Relaxed structures: Fm-3m RbBr(100) on P-1 Ca2V2O7(100)

2 cells of RbBr(100) on 1 of Ca2V2O7(100), with [010] along [010]; the film is strained by +4.9% and −2.2% in the plane and +0.0% along its normal. The learned potential PET-MAD placed the film on the substrate, for up to three pairs of terminations. DFT then relaxed up to 6 Å on each side of the interface, with the rest of the substrate held and the rest of the film rigid, and the same atoms of each slab alone.

The interface (12 Br, 16 Ca, 56 O, 12 Rb and 16 V atoms), relaxed in r2SCAN+rVV10:
112
Lattice="6.9153 0 0 0.4812 6.9786 0 0 0 56" pbc="T T F"
O 3.115 6.958 6.902
O 1.125 4.556 7.483
O 3.896 2.444 7.592
O 6.563 6.928 7.712
V 2.854 1.15 8.032
Ca 3.404 4.818 7.974
Ca 6.195 2.265 8.062
V 7.047 5.513 8.435
O 1.402 1.728 8.683
O 5.666 4.49 8.807
O 3.518 0.086 9.374
O 1.081 5.937 9.892
O 3.14 4.281 10.166
O 5.636 1.743 10.352
V 4.377 0.66 10.786
Ca 0.959 1.126 10.996
O 0.653 3.53 11.047
Ca 5.218 4.008 11.153
V 1.84 4.676 11.159
O 5.474 6.328 11.642
O 3.27 1.517 11.706
O 1.59 6.157 12.302
O 2.763 4.128 12.727
O 0.611 1.787 13.35
O 5.825 3.978 13.443
V 2.43 5.574 13.852
Ca 5.954 6.308 13.905
Ca 2.925 2.143 13.957
O 3.626 6.713 14.018
V 6.431 2.647 14.317
O 5.12 1.58 14.694
O 1.097 5.858 14.838
O 3.218 4.276 15.19
O 0.329 3.132 15.778
O 2.45 1.55 16.131
O 5.343 5.828 16.274
V 4.032 4.761 16.651
O 6.836 0.695 16.95
Ca 0.622 5.265 17.011
Ca 4.508 1.099 17.063
V 1.116 1.834 17.116
O 4.637 3.43 17.525
O 2.936 5.62 17.618
O 0.784 3.28 18.241
O 1.957 1.25 18.667
O 7.202 5.889 19.29
O 5.02 1.101 19.383
V 1.625 2.696 19.792
Ca 5.148 3.431 19.845
Ca 2.6 6.244 19.897
O 2.821 3.836 19.958
V 6.106 6.748 20.257
O 4.795 5.681 20.634
O 0.292 2.981 20.777
O 2.412 1.399 21.13
O 6.439 0.255 21.718
O 2.125 5.651 22.07
O 4.537 2.951 22.213
V 3.226 1.884 22.59
O 6.511 4.796 22.889
Ca 6.732 2.388 22.95
Ca 4.184 5.201 23.002
V 0.792 5.936 23.055
O 3.831 0.552 23.465
O 2.131 2.743 23.557
O 6.894 0.403 24.18
O 1.633 5.352 24.606
O 6.406 3.02 25.22
O 4.69 5.193 25.269
V 1.365 6.82 25.744
Ca 4.44 0.546 25.774
O 2.082 0.975 25.851
Ca 1.833 3.375 25.852
V 5.296 3.883 26.132
O 4.042 2.804 26.566
O 6.509 0.189 26.77
O 2.186 5.525 26.986
O 6.133 4.468 27.575
O 3.932 0.099 28.106
O 1.372 2.731 28.08
V 3.062 6.01 28.443
V 6.885 3.337 28.791
Ca 3.421 2.295 28.991
Ca 6.603 6.657 29.024
O 5.805 2.109 29.308
O 3.59 4.648 29.26
O 1.998 6.901 29.386
O 0.323 4.394 30.001
Br 2.576 2.337 31.883
Rb 2.469 5.778 31.888
Br 5.925 6.548 31.988
Rb 5.983 2.948 32.116
Rb 2.479 2.516 35.35
Br 2.64 6.009 35.362
Rb 6.106 6.182 35.382
Br 5.943 2.686 35.45
Br 2.444 2.599 38.797
Rb 5.902 2.599 38.797
Rb 2.685 6.088 38.797
Br 6.142 6.088 38.797
Rb 2.444 2.599 42.224
Br 5.902 2.599 42.224
Br 2.685 6.088 42.224
Rb 6.142 6.088 42.224
Br 2.439 2.597 45.654
Rb 5.913 2.607 45.661
Rb 2.696 6.096 45.661
Br 6.137 6.086 45.654
Rb 2.445 2.598 49.069
Br 5.901 2.596 49.071
Br 2.684 6.086 49.071
Rb 6.143 6.087 49.069

The strained slab of Fm-3m RbBr(100) alone (12 Br and 12 Rb atoms), relaxed in r2SCAN+rVV10:
24
Lattice="6.9153 0 0 0.4812 6.9786 0 0 0 30.24" pbc="T T F"
Br 2.449 2.609 6.557
Rb 5.912 2.594 6.575
Rb 2.694 6.1 6.562
Br 6.153 6.091 6.581
Rb 2.453 2.592 9.964
Br 5.909 2.594 9.98
Br 2.686 6.09 9.977
Rb 6.146 6.08 9.978
Br 2.449 2.602 13.409
Rb 5.906 2.602 13.409
Rb 2.689 6.091 13.409
Br 6.147 6.091 13.409
Rb 2.449 2.602 16.836
Br 5.906 2.602 16.836
Br 2.689 6.091 16.836
Rb 6.147 6.091 16.836
Br 2.443 2.6 20.265
Rb 5.918 2.61 20.272
Rb 2.701 6.099 20.272
Br 6.141 6.089 20.265
Rb 2.449 2.601 23.681
Br 5.906 2.599 23.683
Br 2.689 6.088 23.683
Rb 6.147 6.09 23.681
